Relaxed point defects in Dy3GaO6 (Cmc21)

Each is one defect in a periodic cell, named by the atoms that it adds and removes. Nearby atoms may have rearranged, and its site needn't be the most stable one. Unless it was free, the lattice is the bulk crystal's, which may come from another functional.

One O vacancy (Dy24Ga8O47, charge +2), loosely relaxed in r2SCAN:
79
Lattice="-8.8279 0 5.3995 -8.8279 0 -5.3995 0 -11.0648 0" pbc="T T T"
Ga -8.83 -3.33 -4.968
O -8.772 -5.037 -4.194
O -8.834 -7.913 -4.113
O -10.272 -2.64 -3.993
O -7.484 -2.394 -4.01
O -10.058 -10.887 -3.904
Dy -8.993 -1.285 -2.567
Dy -11.514 -9.897 -2.465
Dy -6.012 -9.813 -2.367
Dy -10.521 -4.437 -2.442
Dy -7.096 -4.376 -2.448
Ga -8.822 -7.67 -2.285
Ga -13.178 -2.156 -2.335
Ga -4.412 -2.123 -2.292
O -8.827 -5.969 -1.51
O -13.245 -0.467 -1.522
O -4.409 -0.402 -1.53
O -13.246 -8.714 -1.426
O -4.425 -8.671 -1.391
O -8.833 -3.188 -1.369
O -7.418 -0.171 -1.442
O -10.207 -8.478 -1.323
O -7.421 -8.451 -1.313
O -14.592 -2.929 -1.346
O -11.801 -2.926 -1.335
O -5.813 -2.902 -1.334
O -3.007 -2.882 -1.319
O -11.821 -5.754 -1.227
O -14.652 -5.718 -1.23
O -5.837 -5.703 -1.23
O -3.015 -5.697 -1.227
O -10.28 -0.193 -1.193
Dy -8.834 -9.932 -0.024
Dy -13.202 -4.45 -0.019
Dy -4.421 -4.393 -0.001
Dy -14.856 -1.299 0.11
Dy -15.957 -6.667 0.244
Dy -7.115 -6.7 0.245
Dy -1.717 -6.653 0.246
Dy -6.127 -1.178 0.207
Dy -2.688 -1.164 0.239
Dy -10.548 -6.735 0.251
Dy -11.524 -1.21 0.274
Ga -13.32 -8.951 0.392
Ga -4.387 -8.939 0.439
Ga -8.81 -3.427 0.453
O -13.443 -10.661 1.184
O -4.344 -10.649 1.188
O -8.811 -5.127 1.219
O -4.429 -2.366 1.25
O -8.839 -7.94 1.273
O -13.231 -2.424 1.288
O -14.728 -8.207 1.388
O -11.919 -8.182 1.355
O -5.801 -8.174 1.383
O -2.975 -8.161 1.364
O -10.196 -2.608 1.405
O -7.416 -2.608 1.382
O -10.256 -10.89 1.47
O -7.409 -10.906 1.469
O -11.802 -5.368 1.48
O -5.823 -5.362 1.473
O -3.004 -5.358 1.475
O -14.642 -5.344 1.466
Dy -4.42 -6.673 2.692
Dy -13.236 -6.633 2.692
Dy -8.833 -1.125 2.704
Dy -11.533 -9.889 2.913
Dy -7.115 -4.382 2.941
Dy -6.142 -9.88 2.963
Dy -10.536 -4.352 2.96
Ga -8.831 -7.602 3.075
O -8.846 -5.93 3.91
O -10.246 -8.415 4.03
O -7.459 -8.41 4.046
O -8.8 -3.099 4.009
O -10.267 -0.135 4.159
O -7.442 -0.086 4.389
Dy -8.983 -9.797 5.282

One O vacancy (Dy24Ga8O47), loosely relaxed in r2SCAN:
79
Lattice="-8.8279 0 5.3995 -8.8279 0 -5.3995 0 -11.0648 0" pbc="T T T"
Ga -8.82 -3.383 -4.994
O -8.817 -5.088 -4.213
O -8.836 -7.899 -4.119
O -10.232 -2.623 -4.032
O -7.434 -2.577 -4.027
O -10.213 -10.89 -3.921
Dy -8.869 -1.165 -2.686
Dy -11.531 -9.9 -2.456
Dy -10.53 -4.376 -2.459
Dy -7.118 -4.365 -2.46
Dy -6.118 -9.896 -2.427
Ga -8.817 -7.679 -2.294
Ga -13.239 -2.133 -2.292
Ga -4.426 -2.126 -2.288
O -8.823 -5.967 -1.521
O -13.243 -0.429 -1.51
O -4.421 -0.42 -1.501
O -13.242 -8.681 -1.409
O -4.398 -8.667 -1.41
O -8.824 -3.159 -1.403
O -10.218 -8.454 -1.326
O -7.424 -8.452 -1.315
O -14.639 -2.927 -1.339
O -11.84 -2.918 -1.333
O -5.817 -2.914 -1.318
O -3.02 -2.906 -1.327
O -7.416 -0.171 -1.263
O -14.655 -5.717 -1.231
O -11.825 -5.717 -1.233
O -5.83 -5.706 -1.231
O -3.004 -5.698 -1.229
O -10.248 -0.173 -1.217
Dy -8.83 -9.935 -0.006
Dy -13.238 -4.405 -0.016
Dy -4.417 -4.397 -0.009
Dy -15.948 -6.695 0.247
Dy -10.537 -6.705 0.241
Dy -7.121 -6.697 0.241
Dy -1.712 -6.692 0.239
Dy -14.915 -1.178 0.248
Dy -11.527 -1.172 0.248
Dy -6.124 -1.163 0.244
Dy -2.704 -1.162 0.245
Ga -13.257 -8.94 0.416
Ga -4.412 -8.934 0.411
Ga -8.819 -3.405 0.417
O -13.238 -10.649 1.195
O -4.403 -10.637 1.195
O -8.824 -5.112 1.184
O -8.829 -7.924 1.287
O -13.232 -2.4 1.291
O -4.419 -2.38 1.284
O -11.849 -8.155 1.368
O -5.81 -8.153 1.377
O -14.641 -8.142 1.385
O -3.012 -8.149 1.373
O -10.215 -2.614 1.377
O -7.426 -2.614 1.377
O -10.234 -10.891 1.48
O -7.409 -10.891 1.484
O -11.824 -5.358 1.468
O -5.828 -5.355 1.469
O -3 -5.353 1.47
O -14.652 -5.347 1.469
Dy -13.241 -6.663 2.69
Dy -4.415 -6.665 2.686
Dy -8.823 -1.128 2.706
Dy -11.539 -9.896 2.943
Dy -10.541 -4.359 2.941
Dy -7.123 -4.373 2.943
Dy -6.124 -9.896 2.959
Ga -8.83 -7.658 3.107
O -8.834 -5.954 3.885
O -8.829 -3.14 3.983
O -10.23 -8.441 4.069
O -7.431 -8.44 4.068
O -10.246 -0.172 4.176
O -7.418 -0.163 4.236
Dy -8.851 -9.908 5.382

One O vacancy (Dy24Ga8O47, charge +1, atomic moments summing to 0.6 μB), relaxed in r2SCAN:
79
Lattice="-8.8279 0 5.3995 -8.8279 0 -5.3995 0 -11.0648 0" pbc="T T T"
Ga -8.827 -3.359 -4.982
O -8.798 -5.066 -4.206
O -8.833 -7.911 -4.112
O -10.246 -2.624 -4.009
O -7.454 -2.503 -4.018
O -10.155 -10.891 -3.915
Dy -8.909 -1.208 -2.635
Dy -11.527 -9.896 -2.461
Dy -7.113 -4.367 -2.454
Dy -6.07 -9.859 -2.417
Dy -10.529 -4.397 -2.449
Ga -8.823 -7.668 -2.288
Ga -13.223 -2.142 -2.304
Ga -4.417 -2.13 -2.288
O -8.828 -5.962 -1.514
O -13.249 -0.442 -1.513
O -4.419 -0.416 -1.521
O -13.242 -8.691 -1.418
O -4.425 -8.68 -1.407
O -8.834 -3.155 -1.392
O -10.215 -8.464 -1.325
O -7.422 -8.451 -1.323
O -14.631 -2.912 -1.325
O -11.833 -2.924 -1.333
O -5.815 -2.911 -1.326
O -3.015 -2.9 -1.32
O -7.411 -0.169 -1.324
O -14.654 -5.71 -1.23
O -11.827 -5.731 -1.228
O -5.836 -5.706 -1.231
O -3.01 -5.706 -1.228
O -10.259 -0.186 -1.211
Dy -8.831 -9.93 -0.013
Dy -13.224 -4.42 -0.014
Dy -4.419 -4.399 -0.006
Dy -15.955 -6.682 0.243
Dy -10.54 -6.713 0.248
Dy -7.12 -6.697 0.246
Dy -1.711 -6.674 0.245
Dy -14.889 -1.223 0.189
Dy -6.123 -1.172 0.23
Dy -2.701 -1.166 0.246
Dy -11.527 -1.189 0.258
Ga -13.271 -8.941 0.402
Ga -4.404 -8.936 0.42
Ga -8.818 -3.411 0.429
O -13.314 -10.651 1.184
O -4.38 -10.645 1.186
O -8.819 -5.115 1.197
O -8.834 -7.931 1.284
O -13.233 -2.407 1.292
O -4.425 -2.379 1.276
O -14.672 -8.169 1.377
O -11.871 -8.163 1.366
O -5.808 -8.161 1.377
O -2.998 -8.155 1.365
O -10.211 -2.614 1.388
O -7.423 -2.612 1.379
O -10.243 -10.891 1.474
O -7.411 -10.899 1.476
O -11.82 -5.361 1.474
O -5.828 -5.357 1.472
O -3.001 -5.355 1.473
O -14.651 -5.346 1.47
Dy -13.242 -6.654 2.69
Dy -4.418 -6.667 2.687
Dy -8.829 -1.132 2.704
Dy -11.542 -9.897 2.928
Dy -7.123 -4.372 2.943
Dy -6.129 -9.886 2.954
Dy -10.538 -4.361 2.951
Ga -8.83 -7.643 3.097
O -8.841 -5.949 3.893
O -8.821 -3.124 3.996
O -10.23 -8.444 4.064
O -7.439 -8.43 4.062
O -10.257 -0.159 4.169
O -7.433 -0.134 4.284
Dy -8.908 -9.865 5.336

One O vacancy (Dy24Ga8O47, charge +2), relaxed in HSE06:
79
Lattice="-8.8279 0 5.3995 -8.8279 0 -5.3995 0 -11.0648 0" pbc="T T T"
Ga -8.827 -3.322 -4.97
O -8.767 -5.022 -4.195
O -8.839 -7.905 -4.113
O -10.265 -2.633 -3.994
O -7.486 -2.381 -4.021
O -10.066 -10.885 -3.905
Dy -8.988 -1.283 -2.57
Dy -11.516 -9.897 -2.465
Dy -6.001 -9.806 -2.358
Dy -10.517 -4.44 -2.444
Dy -7.1 -4.374 -2.448
Ga -8.821 -7.678 -2.286
Ga -13.176 -2.164 -2.335
Ga -4.414 -2.12 -2.29
O -8.829 -5.982 -1.515
O -13.246 -0.482 -1.523
O -4.408 -0.407 -1.524
O -13.247 -8.72 -1.418
O -4.42 -8.674 -1.375
O -8.836 -3.194 -1.371
O -14.584 -2.941 -1.351
O -7.413 -0.17 -1.431
O -10.202 -8.486 -1.325
O -7.424 -8.455 -1.31
O -11.807 -2.941 -1.34
O -5.806 -2.909 -1.334
O -3.013 -2.885 -1.321
O -11.823 -5.752 -1.226
O -14.654 -5.718 -1.225
O -5.84 -5.704 -1.231
O -3.014 -5.694 -1.226
O -10.279 -0.195 -1.194
Dy -8.835 -9.93 -0.026
Dy -13.204 -4.45 -0.017
Dy -4.421 -4.396 -0.006
Dy -14.846 -1.303 0.097
Dy -15.963 -6.667 0.25
Dy -10.549 -6.737 0.249
Dy -7.119 -6.7 0.247
Dy -1.719 -6.653 0.244
Dy -6.124 -1.188 0.212
Dy -2.69 -1.166 0.237
Dy -11.519 -1.22 0.266
Ga -13.323 -8.949 0.4
Ga -8.811 -3.43 0.449
Ga -4.385 -8.93 0.453
O -13.464 -10.654 1.182
O -4.339 -10.639 1.186
O -8.808 -5.12 1.219
O -8.844 -7.93 1.28
O -13.224 -2.415 1.291
O -4.424 -2.363 1.251
O -14.721 -8.192 1.392
O -11.922 -8.178 1.355
O -5.797 -8.161 1.387
O -2.977 -8.148 1.37
O -10.19 -2.607 1.401
O -7.423 -2.608 1.377
O -10.261 -10.892 1.468
O -7.408 -10.907 1.469
O -11.803 -5.37 1.479
O -5.825 -5.36 1.473
O -3.002 -5.357 1.474
O -14.64 -5.344 1.471
Dy -4.422 -6.666 2.688
Dy -13.232 -6.632 2.692
Dy -8.836 -1.13 2.698
Dy -11.537 -9.888 2.911
Dy -7.12 -4.382 2.939
Dy -6.142 -9.87 2.963
Dy -10.534 -4.354 2.96
Ga -8.831 -7.61 3.083
O -8.848 -5.94 3.907
O -10.245 -8.424 4.031
O -7.462 -8.413 4.049
O -8.804 -3.105 4.008
O -10.27 -0.132 4.157
O -7.436 -0.083 4.378
Dy -8.981 -9.801 5.278

One O vacancy (Dy24Ga8O47, charge +1, atomic moments summing to 0.6 μB), loosely relaxed in HSE06:
79
Lattice="-8.8279 0 5.3995 -8.8279 0 -5.3995 0 -11.0648 0" pbc="T T T"
Ga -8.827 -3.359 -4.979
O -8.797 -5.059 -4.203
O -8.836 -7.902 -4.115
O -10.242 -2.62 -4.007
O -7.459 -2.494 -4.024
O -10.162 -10.889 -3.916
Dy -8.911 -1.205 -2.641
Dy -11.526 -9.897 -2.46
Dy -10.53 -4.402 -2.45
Dy -7.112 -4.368 -2.455
Dy -6.072 -9.862 -2.412
Ga -8.821 -7.679 -2.289
Ga -13.217 -2.149 -2.308
Ga -4.421 -2.125 -2.288
O -8.828 -5.977 -1.517
O -13.251 -0.458 -1.512
O -4.418 -0.419 -1.516
O -13.243 -8.702 -1.413
O -4.426 -8.691 -1.403
O -8.836 -3.161 -1.394
O -10.209 -8.474 -1.326
O -7.424 -8.458 -1.32
O -14.62 -2.915 -1.325
O -11.835 -2.934 -1.332
O -5.811 -2.916 -1.328
O -3.023 -2.902 -1.323
O -7.413 -0.173 -1.32
O -14.656 -5.71 -1.227
O -11.826 -5.733 -1.227
O -5.837 -5.707 -1.231
O -3.008 -5.704 -1.227
O -10.259 -0.192 -1.213
Dy -8.829 -9.935 -0.016
Dy -13.223 -4.424 -0.016
Dy -4.421 -4.4 -0.01
Dy -15.952 -6.685 0.248
Dy -10.54 -6.716 0.246
Dy -7.119 -6.698 0.245
Dy -1.716 -6.675 0.244
Dy -14.886 -1.222 0.182
Dy -6.125 -1.175 0.23
Dy -2.7 -1.166 0.243
Dy -11.522 -1.192 0.258
Ga -13.274 -8.937 0.409
Ga -4.404 -8.931 0.427
Ga -8.821 -3.409 0.429
O -13.314 -10.643 1.185
O -4.379 -10.635 1.188
O -8.819 -5.106 1.199
O -8.834 -7.921 1.286
O -13.231 -2.396 1.29
O -4.422 -2.37 1.274
O -14.666 -8.16 1.386
O -11.876 -8.158 1.366
O -5.804 -8.154 1.379
O -3.003 -8.147 1.368
O -10.206 -2.607 1.388
O -7.431 -2.608 1.376
O -10.245 -10.89 1.473
O -7.408 -10.897 1.476
O -11.817 -5.36 1.474
O -5.83 -5.355 1.473
O -3.001 -5.354 1.473
O -14.649 -5.345 1.471
Dy -4.42 -6.663 2.686
Dy -13.239 -6.647 2.689
Dy -8.828 -1.128 2.699
Dy -11.539 -9.896 2.925
Dy -7.121 -4.37 2.945
Dy -6.133 -9.884 2.958
Dy -10.54 -4.358 2.951
Ga -8.83 -7.639 3.098
O -8.842 -5.953 3.895
O -8.822 -3.131 3.998
O -10.223 -8.451 4.062
O -7.448 -8.433 4.06
O -10.259 -0.153 4.167
O -7.434 -0.131 4.28
Dy -8.911 -9.867 5.332

One O vacancy (Dy24Ga8O47), loosely relaxed in HSE06:
79
Lattice="-8.8279 0 5.3995 -8.8279 0 -5.3995 0 -11.0648 0" pbc="T T T"
Ga -8.822 -3.377 -4.987
O -8.816 -5.077 -4.211
O -8.837 -7.894 -4.12
O -10.229 -2.613 -4.025
O -7.438 -2.567 -4.025
O -10.217 -10.888 -3.921
Dy -8.873 -1.162 -2.686
Dy -11.534 -9.897 -2.454
Dy -10.531 -4.379 -2.457
Dy -7.119 -4.365 -2.457
Dy -6.117 -9.898 -2.43
Ga -8.822 -7.688 -2.293
Ga -13.237 -2.142 -2.289
Ga -4.427 -2.121 -2.289
O -8.823 -5.982 -1.521
O -13.242 -0.444 -1.511
O -4.416 -0.424 -1.501
O -13.243 -8.689 -1.405
O -4.401 -8.678 -1.408
O -8.827 -3.166 -1.402
O -10.218 -8.462 -1.325
O -7.426 -8.459 -1.319
O -14.631 -2.936 -1.334
O -11.843 -2.926 -1.329
O -5.81 -2.92 -1.323
O -3.028 -2.909 -1.332
O -7.416 -0.175 -1.263
O -14.655 -5.719 -1.228
O -11.825 -5.719 -1.23
O -5.83 -5.711 -1.232
O -3.003 -5.698 -1.23
O -10.251 -0.176 -1.216
Dy -8.828 -9.935 -0.012
Dy -13.236 -4.412 -0.018
Dy -4.418 -4.4 -0.014
Dy -15.947 -6.697 0.249
Dy -10.535 -6.705 0.242
Dy -7.121 -6.697 0.242
Dy -1.712 -6.689 0.24
Dy -14.912 -1.181 0.248
Dy -6.119 -1.167 0.242
Dy -2.706 -1.163 0.243
Dy -11.527 -1.171 0.254
Ga -13.258 -8.937 0.418
Ga -4.412 -8.929 0.414
Ga -8.822 -3.401 0.419
O -13.237 -10.641 1.189
O -4.403 -10.627 1.192
O -8.823 -5.102 1.186
O -8.829 -7.914 1.289
O -13.231 -2.391 1.291
O -4.416 -2.374 1.287
O -14.635 -8.135 1.387
O -11.854 -8.147 1.366
O -5.806 -8.145 1.375
O -3.016 -8.142 1.372
O -10.211 -2.608 1.378
O -7.431 -2.609 1.375
O -10.231 -10.889 1.477
O -7.407 -10.891 1.482
O -11.821 -5.355 1.469
O -5.828 -5.354 1.471
O -3.002 -5.351 1.471
O -14.652 -5.345 1.469
Dy -13.238 -6.657 2.686
Dy -4.416 -6.662 2.684
Dy -8.822 -1.127 2.7
Dy -11.54 -9.896 2.936
Dy -10.539 -4.358 2.945
Dy -7.121 -4.373 2.944
Dy -6.122 -9.895 2.959
Ga -8.832 -7.659 3.108
O -8.832 -5.961 3.886
O -8.827 -3.146 3.989
O -10.229 -8.445 4.066
O -7.441 -8.447 4.067
O -10.246 -0.169 4.172
O -7.416 -0.165 4.235
Dy -8.853 -9.912 5.375

F in place of one O atom (Dy24FGa8O47, charge -1), relaxed in r2SCAN:
80
Lattice="-8.8279 0 5.3995 -8.8279 0 -5.3995 0 -11.0648 0" pbc="T T T"
Ga -8.831 -3.396 -5
O -8.922 -7.903 -4.282
O -8.819 -5.093 -4.22
O -10.243 -2.617 -4.056
O -10.262 -10.883 -3.957
O -7.422 -10.88 -3.951
O -7.435 -2.618 -4.034
Dy -13.233 -6.639 -2.704
Dy -8.847 -1.132 -2.738
Dy -11.495 -9.833 -2.482
Dy -6.182 -9.839 -2.471
Dy -10.513 -4.396 -2.47
Dy -7.142 -4.421 -2.451
Ga -8.545 -7.799 -2.349
Ga -13.248 -2.132 -2.305
Ga -4.433 -2.138 -2.301
O -8.85 -5.952 -1.511
O -13.259 -0.434 -1.511
O -4.437 -0.438 -1.509
O -13.207 -8.685 -1.417
O -4.379 -8.65 -1.441
O -8.828 -3.133 -1.429
O -11.847 -2.922 -1.351
O -3.018 -2.911 -1.351
O -10.161 -8.454 -1.343
O -3.012 -5.69 -1.262
O -14.64 -2.918 -1.333
O -5.82 -2.942 -1.34
O -10.271 -0.188 -1.254
O -7.466 -0.211 -1.271
O -5.821 -5.756 -1.219
O -14.667 -5.708 -1.226
O -11.824 -5.695 -1.236
F -6.728 -8.976 -0.424
Dy -8.862 -9.96 -0.009
Dy -13.241 -4.408 -0.013
Dy -4.411 -4.394 -0.031
Dy -10.482 -6.714 0.157
Dy -1.743 -6.726 0.225
Dy -14.958 -1.161 0.24
Dy -11.544 -1.18 0.215
Dy -2.73 -1.153 0.228
Dy -6.145 -1.137 0.219
Dy -15.97 -6.721 0.252
Dy -7.087 -6.696 0.295
Ga -13.209 -8.947 0.395
Ga -4.534 -8.897 0.399
Ga -8.815 -3.41 0.389
O -13.259 -10.644 1.198
O -4.483 -10.61 1.169
O -8.787 -5.109 1.186
O -14.612 -8.156 1.331
O -11.815 -8.162 1.347
O -3.063 -8.148 1.327
O -8.809 -7.929 1.259
O -10.227 -2.633 1.343
O -13.245 -2.394 1.276
O -4.43 -2.37 1.27
O -10.254 -10.904 1.449
O -11.802 -5.367 1.437
O -7.433 -2.612 1.362
O -7.437 -10.909 1.487
O -14.647 -5.358 1.473
O -5.829 -5.312 1.462
O -3.005 -5.34 1.453
O -5.763 -8.044 1.563
Dy -13.215 -6.669 2.66
Dy -8.835 -1.139 2.685
Dy -11.56 -9.905 2.931
Dy -6.111 -9.906 2.943
Dy -10.533 -4.379 2.918
Dy -7.127 -4.364 2.948
Ga -8.823 -7.665 3.086
O -8.829 -5.953 3.851
O -10.238 -8.453 4.001
O -8.833 -3.142 3.976
O -7.434 -8.456 4.056
O -10.262 -0.183 4.149
O -7.422 -0.191 4.164
Dy -8.845 -9.919 5.366

F in place of one O atom (Dy24FGa8O47, atomic moments summing to 0.7 μB), loosely relaxed in r2SCAN:
80
Lattice="-8.8279 0 5.3995 -8.8279 0 -5.3995 0 -11.0648 0" pbc="T T T"
Ga -8.858 -3.404 -4.998
O -8.832 -5.109 -4.22
O -8.837 -7.935 -4.116
O -10.263 -2.643 -4.031
O -7.491 -2.573 -4.032
O -10.194 -10.909 -3.927
F -7.463 -10.786 -3.918
Dy -8.89 -1.205 -2.648
Dy -11.528 -9.912 -2.459
Dy -10.534 -4.409 -2.468
Dy -7.122 -4.374 -2.456
Dy -6.011 -9.947 -2.38
Ga -4.671 -1.971 -2.37
Ga -8.804 -7.697 -2.29
Ga -13.246 -2.151 -2.28
O -8.811 -5.983 -1.526
O -13.243 -0.464 -1.458
O -13.23 -8.688 -1.408
O -4.413 -8.651 -1.386
O -8.853 -3.16 -1.408
O -11.83 -2.948 -1.368
O -3.175 -2.826 -1.43
O -10.205 -8.475 -1.322
O -7.407 -8.482 -1.329
O -14.654 -2.938 -1.317
O -4.366 -0.305 -1.322
O -11.816 -5.758 -1.246
O -14.67 -5.747 -1.242
O -5.831 -5.718 -1.241
O -3.014 -5.677 -1.237
O -5.897 -2.942 -1.235
O -10.248 -0.201 -1.223
O -7.437 -0.186 -1.245
Dy -8.827 -9.942 -0.002
Dy -13.227 -4.437 -0.033
Dy -4.441 -4.366 -0.031
Dy -15.954 -6.72 0.248
Dy -10.519 -6.71 0.247
Dy -7.11 -6.716 0.234
Dy -1.712 -6.672 0.228
Dy -2.738 -1.175 0.219
Dy -14.867 -1.248 0.295
Dy -11.524 -1.206 0.251
Dy -6.127 -1.178 0.27
Ga -4.398 -8.952 0.435
Ga -13.229 -8.935 0.413
Ga -8.806 -3.417 0.415
O -13.23 -10.639 1.206
O -8.825 -5.122 1.178
O -13.14 -2.513 1.184
O -4.394 -10.62 1.295
O -8.821 -7.934 1.285
O -4.428 -2.38 1.298
O -14.651 -8.202 1.385
O -11.838 -8.154 1.382
O -5.807 -8.164 1.383
O -2.99 -8.153 1.365
O -10.189 -2.606 1.364
O -7.432 -2.623 1.399
O -10.234 -10.898 1.482
O -7.411 -10.894 1.503
O -14.661 -5.372 1.463
O -11.826 -5.382 1.456
O -5.84 -5.356 1.464
O -3.016 -5.356 1.455
Dy -13.244 -6.672 2.691
Dy -4.423 -6.677 2.669
Dy -8.812 -1.142 2.712
Dy -11.534 -9.906 2.944
Dy -7.15 -4.393 2.946
Dy -10.624 -4.28 2.922
Dy -6.108 -9.925 2.986
Ga -8.822 -7.646 3.095
O -8.84 -5.958 3.89
O -8.874 -3.15 3.983
O -7.444 -8.456 4.066
O -10.224 -8.448 4.059
O -10.242 -0.171 4.167
O -7.416 -0.173 4.276
Dy -8.911 -9.888 5.326

F in place of one O atom (Dy48FGa16O95, charge +1), relaxed in r2SCAN:
160
Lattice="8.8279 0 10.799 -8.8279 0 10.799 8.8279 -11.0648 0" pbc="T T T"
O 5.835 -8.153 1.387
O 1.4 -2.614 1.382
Dy 4.421 -6.666 2.695
Dy 0.012 -1.119 2.701
Dy 6.115 -9.927 2.947
Dy 1.708 -4.367 2.951
O 4.439 -8.679 3.995
O 0.009 -3.126 3.997
O 7.497 -8.483 4.083
O 3.007 -2.902 4.08
O 3.013 -5.708 4.176
O 5.856 -5.726 4.178
O -1.413 -0.19 4.192
O 1.428 -0.074 4.178
Dy 4.417 -4.399 5.397
Dy 8.777 -9.967 5.455
Dy 2.703 -1.154 5.65
Dy 1.715 -6.696 5.65
Dy 7.119 -6.689 5.678
Dy -2.715 -1.181 5.657
Ga 4.421 -8.935 5.816
Ga 0.005 -3.395 5.816
O 4.418 -10.642 6.589
O 13.228 -10.63 6.577
O 0.006 -5.103 6.589
O 8.836 -5.101 6.587
O 11.819 -8.132 6.745
O 8.848 -7.926 6.676
O 4.407 -2.379 6.688
O 5.829 -8.156 6.775
O 3.028 -8.146 6.778
O -1.394 -2.618 6.783
O 1.402 -2.608 6.779
O 7.425 -2.614 6.774
O 7.413 -10.897 6.888
O 10.229 -10.888 6.886
O 5.834 -5.35 6.879
O 3.01 -5.35 6.878
Dy 4.417 -6.664 8.098
Dy 0.005 -1.146 8.118
Dy 2.709 -9.899 8.345
Dy -1.7 -4.365 8.345
Dy 1.713 -4.365 8.347
Dy 6.114 -9.906 8.364
Dy 11.537 -9.901 8.352
Dy 7.123 -4.359 8.358
Ga 0.007 -7.671 8.512
Ga 8.835 -7.672 8.511
Ga -4.402 -2.137 8.511
Ga 4.413 -2.131 8.511
O 0.004 -5.964 9.291
O 8.833 -5.96 9.277
O -4.411 -0.43 9.287
O 4.416 -0.422 9.283
O 4.415 -8.673 9.395
O 13.243 -8.669 9.394
O 0.005 -3.151 9.402
O 8.827 -3.133 9.401
O 1.401 -8.454 9.482
O 7.435 -8.452 9.47
O 10.233 -8.45 9.473
O -3.008 -2.918 9.48
O 3.019 -2.917 9.478
O 5.812 -2.914 9.477
O -3.003 -5.713 9.569
O 3.006 -5.713 9.578
O 5.833 -5.711 9.575
O 11.831 -5.71 9.577
O -7.417 -0.186 9.565
O -1.411 -0.183 9.584
O 1.422 -0.181 9.58
O 7.416 -0.18 9.575
Dy 0.004 -9.945 10.781
Dy 8.835 -9.933 10.795
Dy -4.411 -4.403 10.796
Dy 4.424 -4.399 10.793
Dy -1.713 -6.697 11.02
Dy 1.719 -6.698 11.041
Dy 7.13 -6.694 11.045
Dy 10.542 -6.701 11.05
Dy -6.123 -1.188 11.021
Dy 6.125 -1.168 11.047
Dy -2.704 -1.168 11.054
Dy 2.716 -1.166 11.051
Ga 4.418 -8.92 11.211
Ga 13.256 -8.929 11.217
Ga 0.005 -3.409 11.222
Ga 8.826 -3.393 11.222
O 4.405 -10.634 11.988
O 13.258 -10.638 11.99
O 0.002 -5.12 12.003
O 8.833 -5.104 11.985
O 0.011 -7.932 12.085
O 8.832 -7.922 12.093
O -4.415 -2.391 12.086
O 4.42 -2.393 12.093
O 3.01 -8.164 12.195
O 5.813 -8.144 12.177
O 11.859 -8.146 12.179
O -1.393 -2.616 12.178
O 1.404 -2.622 12.179
O 7.436 -2.605 12.19
O 1.429 -10.898 12.263
O 7.419 -10.882 12.279
O 10.249 -10.885 12.277
O 16.255 -10.886 12.281
O -2.992 -5.357 12.271
O 3.012 -5.361 12.278
O 11.834 -5.352 12.279
O 5.839 -5.349 12.277
Dy 4.43 -6.665 13.492
Dy 0.01 -1.132 13.494
Dy 2.799 -9.979 13.674
Dy 11.54 -9.899 13.75
Dy 1.725 -4.361 13.742
Dy -1.717 -4.347 13.742
Dy 6.149 -9.888 13.75
Ga -0.136 -7.58 13.84
Dy 7.131 -4.365 13.751
Ga 8.836 -7.662 13.914
Ga -4.417 -2.147 13.905
Ga 4.421 -2.14 13.912
O 0.034 -5.98 14.709
O 8.834 -5.954 14.688
O -4.415 -0.428 14.659
O 4.419 -0.433 14.686
O 4.379 -8.682 14.782
F 1.413 -8.396 14.802
O 0.004 -3.16 14.79
O 7.435 -8.443 14.879
O 10.233 -8.447 14.877
O -3.022 -2.919 14.876
O 3.027 -2.928 14.878
O 5.815 -2.922 14.883
O 2.993 -5.739 14.987
O 5.832 -5.715 14.975
O -1.408 -0.181 14.975
O 1.419 -0.182 14.975
Dy 8.835 -9.931 16.195
Dy 4.427 -4.402 16.192
Dy -2.71 -1.159 16.446
Dy 2.707 -1.168 16.449
Dy 7.128 -6.695 16.453
Dy 1.707 -6.606 16.512
Ga 4.407 -8.922 16.607
Ga 0 -3.388 16.614
O 8.834 -7.921 17.491
O 4.415 -2.397 17.491
O 5.801 -8.144 17.572
O 1.397 -2.615 17.581
O 7.409 -10.879 17.671
O 10.243 -10.883 17.673
O 5.828 -5.352 17.677
O 2.995 -5.324 17.688
Dy 4.414 -6.662 18.895
Dy -0.007 -1.128 18.882
Dy 6.117 -9.899 19.145
Dy 1.702 -4.347 19.177
O 7.435 -8.455 20.273
O 3.027 -2.918 20.277
